Relaxed crystal structures

AgV3Se6 (P-31m), relaxed in r2SCAN+rVV10:
{"group": "P-31m", "cell": {"a": 6.116, "c": 6.508}, "sites": [["Ag", "1b", 0, 0, 0.5], ["V", "1a", 0, 0, 0], ["V", "2c", "1/3", "2/3", 0], ["Se", "6k", 0.3424, 0, 0.229]]}

AgV3Se6 (P-31m), no spin, relaxed in r2SCAN+rVV10:
{"group": "P-31m", "cell": {"a": 5.859, "c": 6.865}, "sites": [["Ag", "1b", 0, 0, 0.5], ["V", "1a", 0, 0, 0], ["V", "2c", "1/3", "2/3", 0], ["Se", "6k", 0.3395, 0, 0.2243]]}

AgVSe2 (Cm), relaxed in r2SCAN+rVV10:
{"group": "Cm", "cell": {"a": 6.646, "b": 3.561, "c": 7.494, "beta": 109.4}, "sites": [["Ag", "2a", 0, 0, 0], ["V", "2a", 0.1783, 0, 0.4535], ["Se", "2a", 0.4273, 0, 0.2463], ["Se", "2a", 0.927, 0, 0.6486]]}

AgTi2VSe6 (P-31m), relaxed in r2SCAN+rVV10:
{"group": "P-31m", "cell": {"a": 6.176, "c": 6.551}, "sites": [["Ag", "1b", 0, 0, 0.5], ["V", "1a", 0, 0, 0], ["Ti", "2c", "1/3", "2/3", 0], ["Se", "6k", 0.3408, 0, 0.232]]}

AgTiVSe4 (P2/m), relaxed in r2SCAN+rVV10:
{"group": "P2/m", "cell": {"a": 6.257, "b": 3.58, "c": 6.638, "beta": 88.51}, "sites": [["V", "1a", 0, 0, 0], ["Ti", "1e", 0.5, 0.5, 0], ["Ag", "1c", 0, 0, 0.5], ["Se", "2m", 0.3344, 0, 0.2274], ["Se", "2n", 0.8243, 0.5, 0.2259]]}

AgV2Se4 (I41/amd), relaxed in r2SCAN+rVV10:
{"group": "I4_1/amd", "origin": 2, "cell": {"a": 7.35, "c": 11.179}, "sites": [["Ag", "4a", 0, 0.75, 0.125], ["V", "8d", 0, 0, 0.5], ["Se", "16h", 0, 0.0148, 0.2703]]}

AgTi2VSe6 (P312), relaxed in r2SCAN+rVV10:
{"group": "P312", "cell": {"a": 6.176, "c": 6.567}, "sites": [["V", "1a", 0, 0, 0], ["Ti", "1c", "1/3", "2/3", 0], ["Ti", "1e", "2/3", "1/3", 0], ["Ag", "1d", "1/3", "2/3", 0.5], ["Se", "6l", 0.3334, 0.0067, 0.2307]]}
